Relaxed structures from a DFT study of the reaction SiH4(g) → SiH3* + H* (dissociative adsorption; SiH3 goes to the Ge atom and H to the Si atom) at the two atoms of one dimer (bare Si and bare Ge) on clean Si0.75Ge0.25(001)-2×1, strained to the lattice of Si (−1.0%)

They can include metastable forms and reference structures, such as a clean host or a free molecule. Learned potentials proposed many of the starting structures, and made any amorphous part.

A slab (Ge28H36Si85), relaxed in r2SCAN+rVV10 with the first 64 atoms held:
149
Lattice="15.3748 0 0 0 15.3748 0 0 0 25" pbc="T T F"
H 1.922 0.796 6.033
H 5.766 0.796 6.033
H 9.609 0.796 6.033
H 13.453 0.758 6
H 1.922 3.047 6.033
H 5.766 3.047 6.033
H 9.609 3.047 6.033
H 13.453 3.085 6
H 1.922 4.64 6.033
H 5.766 4.64 6.033
H 9.609 4.602 6
H 13.453 4.602 6
H 1.922 6.891 6.033
H 5.766 6.891 6.033
H 9.609 6.929 6
H 13.453 6.929 6
H 1.922 8.446 6
H 5.766 8.483 6.033
H 9.609 8.483 6.033
H 13.453 8.483 6.033
H 5.766 10.735 6.033
H 9.609 10.735 6.033
H 13.453 10.735 6.033
H 1.922 10.773 6
H 1.922 12.327 6.033
H 5.766 12.327 6.033
H 9.609 12.327 6.033
H 13.453 12.327 6.033
H 1.922 14.579 6.033
H 5.766 14.579 6.033
H 9.609 14.579 6.033
H 13.453 14.579 6.033
Si 1.922 1.922 7.009
Si 5.766 1.922 7.009
Si 9.609 1.922 7.009
Ge 13.453 1.922 7.009
Si 1.922 5.766 7.009
Si 5.766 5.766 7.009
Ge 9.609 5.766 7.009
Ge 13.453 5.766 7.009
Ge 1.922 9.609 7.009
Si 5.766 9.609 7.009
Si 9.609 9.609 7.009
Si 13.453 9.609 7.009
Si 1.922 13.453 7.009
Si 5.766 13.453 7.009
Si 9.609 13.453 7.009
Si 13.453 13.453 7.009
Si 0 1.922 8.391
Ge 3.844 1.922 8.391
Si 7.687 1.922 8.391
Si 11.531 1.922 8.391
Ge 0 5.766 8.391
Si 3.844 5.766 8.391
Si 7.687 5.766 8.391
Si 11.531 5.766 8.391
Si 0 9.609 8.391
Si 3.844 9.609 8.391
Si 7.687 9.609 8.391
Si 11.531 9.609 8.391
Ge 0 13.453 8.391
Ge 3.844 13.453 8.391
Si 7.687 13.453 8.391
Si 11.531 13.453 8.391
Si 7.605 3.849 9.742
Si 11.558 3.842 9.738
Si 3.895 7.691 9.748
Si 7.656 11.528 9.744
Si 11.533 11.531 9.736
Si 7.675 0.001 9.761
Ge 11.585 0 9.796
Si 15.357 0.025 9.775
Si 15.321 3.816 9.775
Si 3.841 3.868 9.772
Si 0.021 7.714 9.764
Ge 7.671 7.684 9.795
Ge 11.582 7.687 9.779
Si 3.842 11.509 9.765
Si 15.346 11.507 9.765
Ge 3.908 15.371 9.841
Si 1.964 7.695 11.044
Si 9.595 11.517 11.03
Si 1.909 0.009 11.079
Si 1.887 3.841 11.057
Ge 9.577 3.842 11.053
Si 9.642 7.678 11.11
Si 1.902 11.53 11.057
Si 9.599 15.373 11.083
Si 13.42 3.806 11.2
Si 5.726 3.853 11.195
Si 5.751 7.692 11.221
Ge 13.429 11.532 11.225
Ge 5.746 11.554 11.231
Si 13.507 0.007 11.252
Ge 13.529 7.712 11.266
Si 5.84 15.356 11.262
Si 1.906 1.924 12.399
Si 9.592 1.906 12.432
Si 1.907 5.772 12.379
Si 9.63 5.768 12.438
Si 1.919 9.609 12.394
Si 9.634 9.617 12.391
Si 9.587 13.43 12.369
Si 1.92 13.459 12.392
Si 13.404 1.92 12.636
Si 13.494 13.473 12.647
Ge 5.731 1.938 12.656
Ge 13.455 5.711 12.68
Ge 5.733 5.77 12.661
Ge 5.776 9.584 12.703
Si 13.449 9.635 12.707
Si 5.787 13.473 12.692
Si 3.694 1.828 13.943
Si 11.418 1.827 13.931
Si 0.126 5.644 13.947
Si 3.691 5.877 13.943
Si 11.435 9.493 13.947
Si 0.1 9.735 13.934
Si 7.861 9.724 13.926
Si 0.106 13.334 13.93
Si 7.811 13.333 13.935
Si 3.746 13.599 13.909
Ge 11.453 13.554 13.933
Ge 0.042 2.022 13.963
Ge 7.76 2.049 14.038
Ge 7.808 5.701 13.992
Si 11.431 5.859 13.972
Si 3.708 9.462 13.951
Si 10.568 3.847 14.709
Si 2.822 3.852 14.673
Si 0.951 7.694 14.663
Ge 2.87 11.542 14.733
Si 10.529 11.502 14.674
Si 0.976 15.349 14.7
Si 8.693 15.36 14.685
Si 8.641 7.743 14.887
Si 10.911 0.026 15.415
Si 3.158 7.673 15.409
Si 0.572 11.535 15.426
Si 8.308 11.525 15.41
Ge 3.264 0.006 15.536
Si 0.622 3.87 15.451
Ge 11.02 7.691 15.578
Ge 8.316 3.881 15.66
H 5.901 8.946 16.214
H 5.988 6.482 16.567
H 8.012 7.806 16.572
Si 6.491 7.814 16.947
H 6.511 8.028 18.411

A slab (Ge28H36Si85), relaxed in r2SCAN+rVV10 with the first 64 atoms held:
149
Lattice="15.3748 0 0 0 15.3748 0 0 0 25" pbc="T T F"
H 1.922 0.796 6.033
H 5.766 0.796 6.033
H 9.609 0.796 6.033
H 13.453 0.758 6
H 1.922 3.047 6.033
H 5.766 3.047 6.033
H 9.609 3.047 6.033
H 13.453 3.085 6
H 1.922 4.64 6.033
H 5.766 4.64 6.033
H 9.609 4.602 6
H 13.453 4.602 6
H 1.922 6.891 6.033
H 5.766 6.891 6.033
H 9.609 6.929 6
H 13.453 6.929 6
H 1.922 8.446 6
H 5.766 8.483 6.033
H 9.609 8.483 6.033
H 13.453 8.483 6.033
H 5.766 10.735 6.033
H 9.609 10.735 6.033
H 13.453 10.735 6.033
H 1.922 10.773 6
H 1.922 12.327 6.033
H 5.766 12.327 6.033
H 9.609 12.327 6.033
H 13.453 12.327 6.033
H 1.922 14.579 6.033
H 5.766 14.579 6.033
H 9.609 14.579 6.033
H 13.453 14.579 6.033
Si 1.922 1.922 7.009
Si 5.766 1.922 7.009
Si 9.609 1.922 7.009
Ge 13.453 1.922 7.009
Si 1.922 5.766 7.009
Si 5.766 5.766 7.009
Ge 9.609 5.766 7.009
Ge 13.453 5.766 7.009
Ge 1.922 9.609 7.009
Si 5.766 9.609 7.009
Si 9.609 9.609 7.009
Si 13.453 9.609 7.009
Si 1.922 13.453 7.009
Si 5.766 13.453 7.009
Si 9.609 13.453 7.009
Si 13.453 13.453 7.009
Si 0 1.922 8.391
Ge 3.844 1.922 8.391
Si 7.687 1.922 8.391
Si 11.531 1.922 8.391
Ge 0 5.766 8.391
Si 3.844 5.766 8.391
Si 7.687 5.766 8.391
Si 11.531 5.766 8.391
Si 0 9.609 8.391
Si 3.844 9.609 8.391
Si 7.687 9.609 8.391
Si 11.531 9.609 8.391
Ge 0 13.453 8.391
Ge 3.844 13.453 8.391
Si 7.687 13.453 8.391
Si 11.531 13.453 8.391
Si 7.606 3.848 9.74
Si 11.559 3.843 9.74
Si 3.895 7.691 9.749
Si 7.655 11.528 9.742
Si 11.534 11.531 9.738
Si 7.675 0.001 9.761
Ge 11.586 0 9.796
Si 15.357 0.025 9.775
Si 15.32 3.816 9.775
Si 3.84 3.867 9.771
Si 0.022 7.714 9.764
Ge 7.672 7.684 9.795
Ge 11.582 7.686 9.782
Si 3.84 11.509 9.763
Si 15.345 11.507 9.765
Ge 3.907 15.371 9.841
Si 1.964 7.697 11.044
Si 9.594 11.518 11.028
Si 1.908 0.009 11.079
Si 1.887 3.839 11.055
Ge 9.576 3.843 11.052
Si 9.641 7.678 11.115
Si 1.901 11.53 11.055
Si 9.6 15.372 11.082
Si 13.422 3.81 11.205
Si 5.725 3.851 11.191
Si 5.752 7.691 11.221
Ge 13.43 11.53 11.229
Ge 5.745 11.555 11.226
Si 13.508 0.007 11.252
Ge 13.53 7.713 11.267
Si 5.84 15.355 11.261
Si 1.906 1.924 12.399
Si 9.593 1.906 12.429
Si 1.908 5.77 12.376
Si 9.625 5.766 12.443
Si 1.921 9.612 12.395
Si 9.631 9.621 12.394
Si 9.588 13.429 12.369
Si 1.92 13.458 12.391
Si 13.406 1.92 12.636
Si 13.497 13.474 12.648
Ge 5.728 1.937 12.652
Ge 13.463 5.716 12.689
Ge 5.73 5.766 12.656
Ge 5.772 9.588 12.698
Si 13.457 9.631 12.714
Si 5.785 13.473 12.69
Si 3.693 1.828 13.943
Si 11.419 1.826 13.929
Si 3.692 5.875 13.938
Si 11.435 9.498 13.946
Si 0.112 9.73 13.944
Si 7.85 9.734 13.927
Si 0.108 13.333 13.931
Si 7.81 13.33 13.933
Si 3.745 13.596 13.908
Ge 11.455 13.556 13.933
Ge 0.043 2.024 13.965
Ge 7.759 2.043 14.031
Si 0.139 5.653 13.954
Ge 7.795 5.688 13.999
Si 11.43 5.857 13.973
Si 3.713 9.461 13.951
Si 10.567 3.844 14.711
Si 2.822 3.852 14.674
Si 0.99 7.696 14.68
Ge 2.87 11.539 14.734
Si 10.529 11.506 14.676
Si 0.978 15.35 14.699
Si 8.691 15.357 14.681
Si 8.623 7.74 14.861
Si 10.909 0.027 15.414
Si 3.205 7.671 15.419
Si 0.571 11.537 15.434
Si 8.308 11.53 15.415
Ge 3.266 0.004 15.535
Si 0.623 3.871 15.454
Ge 10.999 7.695 15.56
Ge 8.312 3.865 15.661
H 7.672 7.896 16.386
Si 8.128 7.739 17.859
H 8.789 6.427 17.971
H 9.007 8.879 18.168
H 6.839 7.791 18.586

A slab (Ge28H36Si85), relaxed in r2SCAN+rVV10 with the first 64 atoms held:
149
Lattice="15.3748 0 0 0 15.3748 0 0 0 25" pbc="T T F"
H 1.922 0.796 6.033
H 5.766 0.796 6.033
H 9.609 0.796 6.033
H 13.453 0.758 6
H 1.922 3.047 6.033
H 5.766 3.047 6.033
H 9.609 3.047 6.033
H 13.453 3.085 6
H 1.922 4.64 6.033
H 5.766 4.64 6.033
H 9.609 4.602 6
H 13.453 4.602 6
H 1.922 6.891 6.033
H 5.766 6.891 6.033
H 9.609 6.929 6
H 13.453 6.929 6
H 1.922 8.446 6
H 5.766 8.483 6.033
H 9.609 8.483 6.033
H 13.453 8.483 6.033
H 5.766 10.735 6.033
H 9.609 10.735 6.033
H 13.453 10.735 6.033
H 1.922 10.773 6
H 1.922 12.327 6.033
H 5.766 12.327 6.033
H 9.609 12.327 6.033
H 13.453 12.327 6.033
H 1.922 14.579 6.033
H 5.766 14.579 6.033
H 9.609 14.579 6.033
H 13.453 14.579 6.033
Si 1.922 1.922 7.009
Si 5.766 1.922 7.009
Si 9.609 1.922 7.009
Ge 13.453 1.922 7.009
Si 1.922 5.766 7.009
Si 5.766 5.766 7.009
Ge 9.609 5.766 7.009
Ge 13.453 5.766 7.009
Ge 1.922 9.609 7.009
Si 5.766 9.609 7.009
Si 9.609 9.609 7.009
Si 13.453 9.609 7.009
Si 1.922 13.453 7.009
Si 5.766 13.453 7.009
Si 9.609 13.453 7.009
Si 13.453 13.453 7.009
Si 0 1.922 8.391
Ge 3.844 1.922 8.391
Si 7.687 1.922 8.391
Si 11.531 1.922 8.391
Ge 0 5.766 8.391
Si 3.844 5.766 8.391
Si 7.687 5.766 8.391
Si 11.531 5.766 8.391
Si 0 9.609 8.391
Si 3.844 9.609 8.391
Si 7.687 9.609 8.391
Si 11.531 9.609 8.391
Ge 0 13.453 8.391
Ge 3.844 13.453 8.391
Si 7.687 13.453 8.391
Si 11.531 13.453 8.391
Si 7.606 3.849 9.742
Si 11.558 3.842 9.738
Si 3.895 7.691 9.749
Si 7.656 11.528 9.743
Si 11.533 11.531 9.737
Si 7.675 0.001 9.761
Ge 11.585 0 9.796
Si 15.357 0.025 9.775
Si 15.321 3.816 9.775
Si 3.841 3.868 9.772
Si 0.022 7.714 9.764
Ge 7.672 7.683 9.795
Ge 11.582 7.687 9.78
Si 3.842 11.509 9.765
Si 15.346 11.507 9.765
Ge 3.908 15.372 9.841
Si 1.964 7.696 11.044
Si 9.594 11.518 11.03
Si 1.909 0.01 11.079
Si 1.887 3.841 11.057
Ge 9.577 3.843 11.053
Si 9.642 7.678 11.111
Si 1.902 11.531 11.057
Si 9.599 15.373 11.083
Si 13.42 3.806 11.2
Si 5.726 3.853 11.195
Si 5.751 7.69 11.221
Ge 13.429 11.533 11.226
Ge 5.746 11.553 11.23
Si 13.507 0.006 11.253
Ge 13.529 7.713 11.266
Si 5.841 15.356 11.262
Si 1.907 1.925 12.401
Si 9.591 1.907 12.431
Si 1.906 5.772 12.378
Si 9.629 5.768 12.439
Si 1.919 9.61 12.395
Si 9.633 9.618 12.392
Si 9.587 13.43 12.369
Si 1.92 13.461 12.391
Si 13.404 1.919 12.636
Si 13.494 13.473 12.649
Ge 5.731 1.938 12.656
Ge 13.456 5.711 12.679
Ge 5.733 5.77 12.661
Ge 5.775 9.583 12.702
Si 13.45 9.635 12.707
Si 5.787 13.473 12.69
Si 3.694 1.827 13.945
Si 11.418 1.826 13.93
Si 0.127 5.644 13.946
Si 3.689 5.873 13.941
Si 11.435 9.494 13.946
Si 0.101 9.736 13.936
Si 7.858 9.722 13.926
Si 0.108 13.336 13.93
Si 7.81 13.331 13.935
Si 3.746 13.598 13.908
Ge 11.453 13.553 13.934
Ge 0.042 2.023 13.964
Ge 7.761 2.047 14.038
Ge 7.806 5.698 13.995
Si 11.433 5.858 13.97
Si 3.71 9.459 13.952
Si 2.821 3.849 14.675
Si 10.57 3.847 14.71
Si 0.954 7.695 14.662
Ge 2.874 11.54 14.73
Si 10.525 11.501 14.673
Si 0.977 15.35 14.7
Si 8.691 15.358 14.685
Si 8.643 7.741 14.881
Si 10.909 0.026 15.414
Si 3.16 7.67 15.407
Si 0.579 11.537 15.425
Si 8.305 11.524 15.412
Ge 3.265 0.004 15.536
Si 0.621 3.871 15.452
Ge 11.022 7.691 15.574
Ge 8.318 3.878 15.661
H 5.92 8.978 16.306
H 6.003 6.512 16.624
H 8.036 7.817 16.573
Si 6.534 7.834 17.002
H 6.61 8.03 18.467
